Relaxed structures: F-43m AlP(100) on P4/nmm LaCuOSe(102)

6 cells of AlP(100) on 2 of LaCuOSe(102), with [011] along [010]; the film is strained by +4.6% and +2.8% in the plane and −3.7% along its normal. The learned potential PET-MAD placed the film on the substrate, for up to three pairs of terminations. DFT then relaxed up to 6 Å on each side of the interface, with the rest of the substrate held and the rest of the film rigid, and the same atoms of each slab alone.

The interface (42 Al, 28 Cu, 28 La, 28 O, 42 P and 28 Se atoms), relaxed in r2SCAN+rVV10:
196
Lattice="-8.0851 0 0 -4.0426 -11.9122 0 0 0 50.4" pbc="T T F"
O -8.085 -10.513 6.597
O -4.043 -10.513 6.597
Se -8.086 -2.017 6.955
Se -4.043 -2.017 6.955
Cu -8.084 -4.402 7.115
Cu -4.041 -4.402 7.115
La -10.111 -11.425 7.346
La -6.068 -11.425 7.346
La -8.087 -8.292 7.274
La -4.044 -8.292 7.274
Se -6.064 -5.675 7.352
Se -2.022 -5.675 7.352
O -10.107 -9.166 8.041
O -6.065 -9.166 8.041
Cu -6.062 -3.044 8.04
Cu -2.02 -3.044 8.04
Cu -8.08 -1.849 9.42
Cu -4.037 -1.849 9.42
O -8.086 -7.809 9.524
O -4.043 -7.809 9.524
Se -8.084 -11.301 9.979
Se -4.041 -11.301 9.979
La -8.086 -5.504 10.147
La -4.044 -5.504 10.147
La -10.108 -8.705 10.394
La -6.066 -8.705 10.394
Se -6.061 -2.913 10.505
Se -2.019 -2.913 10.505
O -10.106 -6.419 10.978
O -6.064 -6.419 10.978
Cu -6.061 -0.474 10.958
Cu -2.018 -0.474 10.958
Cu -8.085 -10.975 12.455
Cu -4.043 -10.975 12.455
O -8.085 -5.019 12.455
O -4.043 -5.019 12.455
Se -8.085 -8.524 12.941
Se -4.043 -8.524 12.941
La -8.085 -2.74 13.101
La -4.043 -2.74 13.101
La -6.064 -5.927 13.293
La -2.021 -5.927 13.293
Se -6.064 -0.143 13.453
Se -2.021 -0.143 13.453
Cu -10.106 -9.603 13.939
Cu -6.064 -9.603 13.939
O -6.064 -3.647 13.939
O -2.021 -3.647 13.939
Cu -8.085 -8.231 15.424
Cu -4.043 -8.231 15.424
O -8.085 -2.275 15.424
O -4.043 -2.275 15.424
Se -8.085 -5.78 15.91
Se -4.043 -5.78 15.91
La -8.085 -11.908 16.069
La -4.043 -11.908 16.069
La -6.064 -3.183 16.262
La -2.021 -3.183 16.262
Se -10.106 -9.311 16.421
Se -6.064 -9.311 16.421
Cu -10.106 -6.86 16.908
Cu -6.064 -6.86 16.908
O -6.064 -0.903 16.908
O -2.021 -0.903 16.908
O -8.085 -11.444 18.392
O -4.043 -11.444 18.392
Cu -8.085 -5.488 18.392
Cu -4.043 -5.488 18.392
Se -8.085 -3.036 18.879
Se -4.043 -3.036 18.879
La -8.085 -9.164 19.038
La -4.043 -9.164 19.038
La -6.064 -0.439 19.231
La -2.021 -0.439 19.231
Se -10.106 -6.567 19.39
Se -6.064 -6.567 19.39
O -10.106 -10.072 19.877
O -6.064 -10.072 19.877
Cu -6.064 -4.116 19.877
Cu -2.021 -4.116 19.877
O -8.077 -8.684 21.348
O -4.032 -8.707 21.382
Cu -8.108 -2.765 21.357
Cu -4.039 -2.741 21.365
Se -4.055 -0.265 21.718
Se -8.128 -0.329 21.935
La -8.092 -6.395 21.987
La -4.05 -6.415 22.019
La -10.07 -9.616 22.196
La -6.066 -9.592 22.196
Se -6.065 -3.841 22.329
Se -2.053 -3.806 22.386
Cu -5.978 -1.41 22.731
O -10.1 -7.336 22.829
O -6.064 -7.3 22.856
Cu -2.166 -1.334 22.905
Cu -4.185 -0.02 24.179
O -8.169 -5.882 24.291
Cu -4.321 -11.888 24.382
O -4.05 -5.95 24.37
Se -7.787 -9.558 24.827
Se -3.749 -9.523 24.907
La -8.09 -3.555 24.909
La -10.107 -6.878 25.137
La -4.136 -3.756 25.138
La -6.166 -6.768 25.183
Se -6.211 -1.052 25.176
Se -2.306 -1.133 25.362
O -6.206 -4.514 25.626
Cu -5.892 -10.701 26.085
O -1.993 -4.665 26.054
Cu -9.799 -9.964 26.191
Al -4.54 -0.883 26.984
Al -4.225 -9.13 27.309
Al -9.257 -4.799 27.62
P -8.578 -6.982 27.898
P -4.467 -6.908 27.851
P -4.465 -2.94 28.019
P -8.513 -2.703 27.989
P -4.745 -11.185 28.083
P -8.797 -10.772 28.054
Al -6.55 -6.89 29.23
Al -6.701 -10.791 29.345
Al -2.502 -6.982 29.283
Al -6.537 -2.928 29.275
Al -2.477 -2.762 29.297
Al -10.751 -10.975 29.356
P -2.508 -4.896 30.541
P -10.669 -8.927 30.64
P -6.623 -8.817 30.638
P -6.54 -4.926 30.589
P -6.63 -0.997 30.697
P -2.603 -0.866 30.695
Al -8.639 -8.874 31.941
Al -4.6 -8.874 31.942
Al -8.585 -4.913 31.9
Al -4.541 -4.91 31.905
Al -4.612 -0.937 31.965
Al -0.564 -0.933 31.958
P -8.624 -10.863 33.268
P -4.581 -10.863 33.268
P -8.624 -6.892 33.268
P -4.581 -6.892 33.268
P -8.624 -2.921 33.268
P -4.581 -2.921 33.268
Al -10.645 -10.862 34.57
Al -6.603 -10.862 34.57
Al -6.603 -6.891 34.57
Al -2.56 -6.891 34.57
Al -6.603 -2.92 34.57
Al -2.56 -2.92 34.57
P -10.645 -8.877 35.899
P -6.603 -8.877 35.899
P -6.602 -4.907 35.899
P -2.56 -4.907 35.899
P -6.602 -0.936 35.899
P -2.56 -0.936 35.899
Al -8.624 -8.876 37.201
Al -4.581 -8.876 37.201
Al -8.624 -4.906 37.201
Al -4.581 -4.906 37.201
Al -4.581 -0.935 37.201
Al -0.539 -0.935 37.201
P -8.624 -10.863 38.529
P -4.581 -10.863 38.529
P -8.624 -6.892 38.529
P -4.581 -6.892 38.529
P -8.624 -2.921 38.529
P -4.581 -2.921 38.529
Al -10.645 -10.855 39.813
Al -6.602 -10.858 39.847
Al -6.602 -6.884 39.813
Al -2.56 -6.887 39.847
Al -6.602 -2.916 39.847
Al -2.56 -2.913 39.813
P -10.648 -8.894 41.164
P -6.605 -8.847 41.158
P -6.605 -4.924 41.164
P -2.562 -4.877 41.158
P -2.562 -0.953 41.164
P -6.605 -0.906 41.158
Al -8.623 -8.867 42.489
Al -4.587 -8.865 42.492
Al -8.63 -4.894 42.492
Al -4.58 -4.896 42.489
Al -4.587 -0.924 42.492
Al -0.538 -0.925 42.489
Al -10.65 -10.845 43.578
Al -6.607 -6.874 43.578
Al -2.565 -2.904 43.578
P -8.462 -10.851 43.84
P -4.753 -10.852 43.838
P -8.796 -6.881 43.838
P -4.419 -6.88 43.84
P -8.462 -2.909 43.84
P -4.753 -2.91 43.838

The strained slab of F-43m AlP(100) alone (42 Al and 42 P atoms), relaxed in r2SCAN+rVV10:
84
Lattice="-8.0851 0 0 -4.0426 -11.9122 0 0 0 30.24" pbc="T T F"
P -4.576 -11.074 7.157
P -8.619 -10.65 7.156
Al -4.575 -8.876 7.202
P -8.618 -7.105 7.155
P -4.576 -6.679 7.156
Al -8.617 -4.907 7.208
P -4.576 -3.134 7.155
P -8.618 -2.709 7.156
Al -4.575 -0.936 7.203
Al -10.64 -10.864 8.511
Al -6.598 -10.864 8.511
Al -6.598 -6.894 8.51
Al -2.554 -6.894 8.509
Al -6.597 -2.922 8.51
Al -2.555 -2.923 8.51
P -10.654 -8.879 9.868
P -6.586 -8.879 9.868
P -6.611 -4.909 9.868
P -2.543 -4.91 9.868
P -6.586 -0.938 9.868
P -2.568 -0.938 9.867
Al -8.62 -8.879 11.159
Al -4.578 -8.879 11.178
Al -8.62 -4.908 11.178
Al -4.577 -4.908 11.159
Al -4.577 -0.937 11.177
Al -0.535 -0.937 11.159
P -8.621 -10.864 12.497
P -4.579 -10.864 12.497
P -8.621 -6.893 12.497
P -4.579 -6.893 12.497
P -8.621 -2.922 12.497
P -4.579 -2.922 12.497
Al -10.642 -10.863 13.799
Al -6.6 -10.863 13.799
Al -6.6 -6.892 13.799
Al -2.557 -6.892 13.799
Al -6.6 -2.921 13.799
Al -2.557 -2.921 13.799
P -10.642 -8.879 15.128
P -6.6 -8.879 15.128
P -6.6 -4.908 15.128
P -2.557 -4.908 15.128
P -6.6 -0.937 15.128
P -2.557 -0.937 15.128
Al -8.621 -8.877 16.43
Al -4.579 -8.877 16.43
Al -8.621 -4.907 16.43
Al -4.579 -4.907 16.43
Al -4.578 -0.936 16.43
Al -0.536 -0.936 16.43
P -8.621 -10.864 17.758
P -4.579 -10.864 17.758
P -8.621 -6.893 17.758
P -4.579 -6.893 17.758
P -8.621 -2.922 17.758
P -4.579 -2.922 17.758
Al -10.642 -10.856 19.042
Al -6.6 -6.885 19.042
Al -2.557 -2.915 19.042
Al -6.6 -10.859 19.076
Al -2.557 -6.888 19.076
Al -6.6 -2.917 19.076
P -10.645 -8.896 20.393
P -6.602 -8.848 20.387
P -6.602 -4.925 20.393
P -2.56 -4.878 20.387
P -2.56 -0.954 20.393
P -6.602 -0.907 20.387
Al -8.62 -8.868 21.718
Al -4.585 -8.866 21.721
Al -8.627 -4.896 21.721
Al -4.578 -4.897 21.718
Al -4.585 -0.925 21.721
Al -0.535 -0.927 21.718
Al -10.647 -10.846 22.807
Al -6.605 -6.875 22.807
Al -2.562 -2.905 22.807
P -8.459 -10.852 23.069
P -4.751 -10.853 23.067
P -8.793 -6.882 23.067
P -4.417 -6.881 23.069
P -8.459 -2.91 23.069
P -4.751 -2.911 23.067

The interface (42 Al, 28 Cu, 28 La, 28 O, 42 P and 28 Se atoms), relaxed in r2SCAN+rVV10:
196
Lattice="-8.0851 0 0 -4.0426 -11.9122 0 0 0 53.76" pbc="T T F"
O -8.085 -10.513 6.868
O -4.043 -10.513 6.868
Se -8.086 -2.017 7.226
Se -4.043 -2.017 7.226
Cu -8.084 -4.402 7.385
Cu -4.041 -4.402 7.385
La -8.087 -8.292 7.544
La -4.044 -8.292 7.544
La -10.111 -11.425 7.616
La -6.068 -11.425 7.616
Se -6.064 -5.675 7.623
Se -2.022 -5.675 7.623
O -10.107 -9.166 8.311
O -6.065 -9.166 8.311
Cu -6.062 -3.044 8.311
Cu -2.02 -3.044 8.311
Cu -8.08 -1.849 9.691
Cu -4.037 -1.849 9.691
O -8.086 -7.809 9.794
O -4.043 -7.809 9.794
Se -8.084 -11.301 10.25
Se -4.041 -11.301 10.25
La -8.086 -5.504 10.417
La -4.044 -5.504 10.417
La -10.108 -8.705 10.665
La -6.066 -8.705 10.665
Se -6.061 -2.913 10.775
Se -2.019 -2.913 10.775
O -10.106 -6.419 11.248
O -6.064 -6.419 11.248
Cu -6.061 -0.474 11.228
Cu -2.018 -0.474 11.228
Cu -8.085 -10.975 12.725
Cu -4.043 -10.975 12.725
O -8.085 -5.019 12.725
O -4.043 -5.019 12.725
Se -8.085 -8.524 13.212
Se -4.043 -8.524 13.212
La -8.085 -2.74 13.371
La -4.043 -2.74 13.371
La -6.064 -5.927 13.564
La -2.021 -5.927 13.564
Se -6.064 -0.143 13.723
Se -2.021 -0.143 13.723
Cu -10.106 -9.603 14.21
Cu -6.064 -9.603 14.21
O -6.064 -3.647 14.21
O -2.021 -3.647 14.21
Cu -8.085 -8.231 15.694
Cu -4.043 -8.231 15.694
O -8.085 -2.275 15.694
O -4.043 -2.275 15.694
Se -8.085 -5.78 16.181
Se -4.043 -5.78 16.181
La -8.085 -11.908 16.34
La -4.043 -11.908 16.34
La -6.064 -3.183 16.533
La -2.021 -3.183 16.533
Se -10.106 -9.311 16.692
Se -6.064 -9.311 16.692
Cu -10.106 -6.86 17.178
Cu -6.064 -6.86 17.178
O -6.064 -0.903 17.178
O -2.021 -0.903 17.178
O -8.085 -11.444 18.663
O -4.043 -11.444 18.663
Cu -8.085 -5.488 18.663
Cu -4.043 -5.488 18.663
Se -8.085 -3.036 19.149
Se -4.043 -3.036 19.149
La -8.085 -9.164 19.309
La -4.043 -9.164 19.309
La -6.064 -0.439 19.502
La -2.021 -0.439 19.502
Se -10.106 -6.567 19.661
Se -6.064 -6.567 19.661
O -10.106 -10.072 20.147
O -6.064 -10.072 20.147
Cu -6.064 -4.116 20.147
Cu -2.021 -4.116 20.147
O -8.08 -8.685 21.617
O -4.049 -8.689 21.631
Cu -8.064 -2.764 21.647
Cu -4.031 -2.773 21.649
Se -8.09 -0.315 22.108
Se -4.037 -0.332 22.06
La -8.068 -6.427 22.322
La -4.041 -6.404 22.292
La -10.117 -9.606 22.445
La -6.06 -9.619 22.488
Se -6.053 -3.848 22.638
Se -2.007 -3.823 22.643
O -10.115 -7.323 23.132
Cu -6.054 -1.399 23.128
O -6.042 -7.335 23.155
Cu -2.008 -1.381 23.211
Cu -4.006 -0.116 24.514
O -4.021 -5.97 24.636
Cu -0.062 -0.145 24.598
O -8.05 -6.038 24.675
Se -8.168 -9.517 24.948
Se -4.186 -9.579 25.321
La -10.099 -6.874 25.436
La -8.031 -3.712 25.361
Cu -10.189 -10.712 25.473
La -6.019 -6.876 25.477
La -3.997 -3.781 25.498
Se -5.996 -1.156 25.554
Se -2.076 -1.103 25.658
O -1.919 -4.609 25.998
O -6.058 -4.651 26.067
Cu -6.402 -10.648 26.253
P -7.466 -9.571 27.963
P -3.718 -5.932 28.025
P -7.644 -1.884 28.007
Al -8.973 -10.014 29.602
Al -6.104 -9.98 29.721
Al -5.136 -6.067 29.749
Al -2.179 -6.042 29.675
Al -6.203 -2.089 29.682
Al -1.005 -2.069 29.693
P -9.641 -8.041 30.803
P -1.598 -4.069 30.845
P -5.558 -0.081 30.799
P -5.569 -8.036 30.947
P -5.63 -4.062 30.882
P -1.577 -0.083 30.865
Al -7.599 -0.059 32.132
Al -7.641 -8.017 32.172
Al -3.535 -8.046 32.198
Al -7.656 -4.073 32.176
Al -3.598 -4.052 32.184
Al -3.587 -0.1 32.181
P -7.632 -10.012 33.501
P -3.572 -10.027 33.515
P -7.632 -6.045 33.515
P -3.573 -6.045 33.511
P -7.625 -2.059 33.478
P -3.584 -2.075 33.517
Al -9.646 -10.014 34.811
Al -5.603 -10.014 34.811
Al -9.646 -6.043 34.811
Al -5.603 -6.043 34.811
Al -5.603 -2.072 34.811
Al -1.56 -2.072 34.811
P -9.646 -8.03 36.139
P -5.603 -8.03 36.139
P -5.603 -4.059 36.139
P -1.56 -4.059 36.139
P -5.603 -0.088 36.139
P -1.56 -0.088 36.139
Al -7.624 -8.029 37.442
Al -3.582 -8.029 37.442
Al -7.624 -4.058 37.442
Al -3.582 -4.058 37.442
Al -7.624 -0.087 37.442
Al -3.582 -0.087 37.442
P -7.624 -10.015 38.77
P -3.582 -10.015 38.77
P -7.624 -6.044 38.77
P -3.582 -6.044 38.77
P -7.624 -2.074 38.77
P -3.582 -2.074 38.77
Al -9.646 -10.014 40.072
Al -5.603 -10.014 40.072
Al -9.646 -6.043 40.072
Al -5.603 -6.043 40.072
Al -5.603 -2.072 40.072
Al -1.56 -2.072 40.072
P -9.65 -8.028 41.421
P -5.602 -8.029 41.376
P -5.607 -4.057 41.421
P -1.56 -4.058 41.376
P -5.602 -0.087 41.376
P -1.565 -0.086 41.421
Al -7.59 -8.023 42.687
Al -3.62 -8.023 42.696
Al -7.662 -4.052 42.696
Al -3.548 -4.052 42.687
Al -7.59 -0.081 42.687
Al -3.62 -0.081 42.696
P -7.629 -10.004 44.034
P -3.583 -10.013 44.031
P -7.626 -6.042 44.031
P -3.587 -6.033 44.034
P -7.629 -2.062 44.034
P -3.583 -2.071 44.031
Al -5.604 -10.53 45.217
Al -9.649 -9.474 45.22
Al -9.646 -6.559 45.217
Al -5.607 -5.503 45.22
Al -5.604 -2.589 45.217
Al -1.564 -1.533 45.22
P -9.688 -8.016 46.894
P -5.646 -4.045 46.894
P -1.603 -0.074 46.894

The strained slab of F-43m AlP(100) alone (42 Al and 42 P atoms), relaxed in r2SCAN+rVV10:
84
Lattice="-8.0851 0 0 -4.0426 -11.9122 0 0 0 32" pbc="T T F"
P -7.619 -10.041 6.554
P -3.576 -6.07 6.554
P -7.619 -2.099 6.555
Al -9.093 -10.025 8.192
Al -6.145 -10.025 8.192
Al -5.05 -6.055 8.192
Al -2.103 -6.054 8.192
Al -6.145 -2.083 8.193
Al -1.007 -2.083 8.193
P -9.639 -8.04 9.411
P -5.599 -8.04 9.411
P -5.596 -4.069 9.411
P -1.557 -4.069 9.411
P -5.599 -0.097 9.411
P -1.553 -0.097 9.411
Al -3.576 -8.067 10.731
Al -7.619 -8.014 10.734
Al -7.619 -4.096 10.731
Al -3.576 -4.043 10.734
Al -7.619 -0.074 10.734
Al -3.576 -0.125 10.731
P -7.619 -10.026 12.05
P -3.576 -6.055 12.05
P -3.576 -10.026 12.077
P -7.619 -6.054 12.077
P -7.619 -2.085 12.05
P -3.576 -2.083 12.077
Al -9.64 -10.026 13.364
Al -5.597 -10.026 13.364
Al -9.64 -6.055 13.364
Al -5.597 -6.055 13.364
Al -5.597 -2.084 13.364
Al -1.555 -2.084 13.364
P -9.64 -8.041 14.693
P -5.597 -8.041 14.693
P -5.597 -4.071 14.693
P -1.555 -4.071 14.693
P -5.597 -0.1 14.693
P -1.555 -0.1 14.693
Al -7.619 -8.04 15.995
Al -3.576 -8.04 15.995
Al -7.619 -4.07 15.995
Al -3.576 -4.07 15.995
Al -7.619 -0.099 15.995
Al -3.576 -0.099 15.995
P -7.618 -10.027 17.324
P -3.576 -10.027 17.324
P -7.618 -6.056 17.324
P -3.576 -6.056 17.324
P -7.618 -2.085 17.324
P -3.576 -2.085 17.324
Al -9.64 -10.026 18.626
Al -5.597 -10.026 18.626
Al -9.64 -6.055 18.626
Al -5.597 -6.055 18.626
Al -5.597 -2.084 18.626
Al -1.555 -2.084 18.626
P -5.596 -8.04 19.93
P -1.554 -4.07 19.93
P -5.596 -0.099 19.93
P -9.644 -8.039 19.974
P -5.602 -4.069 19.974
P -1.559 -0.098 19.974
Al -7.584 -8.035 21.241
Al -3.614 -8.035 21.249
Al -7.657 -4.064 21.249
Al -3.542 -4.064 21.241
Al -7.584 -0.093 21.241
Al -3.614 -0.093 21.249
P -7.623 -10.016 22.587
P -3.578 -10.024 22.584
P -7.62 -6.054 22.584
P -3.581 -6.045 22.587
P -7.623 -2.074 22.587
P -3.578 -2.083 22.584
Al -5.598 -10.542 23.77
Al -9.643 -9.486 23.774
Al -9.64 -6.571 23.77
Al -5.601 -5.515 23.774
Al -5.598 -2.6 23.77
Al -1.558 -1.544 23.774
P -9.683 -8.027 25.447
P -5.64 -4.057 25.447
P -1.598 -0.086 25.447
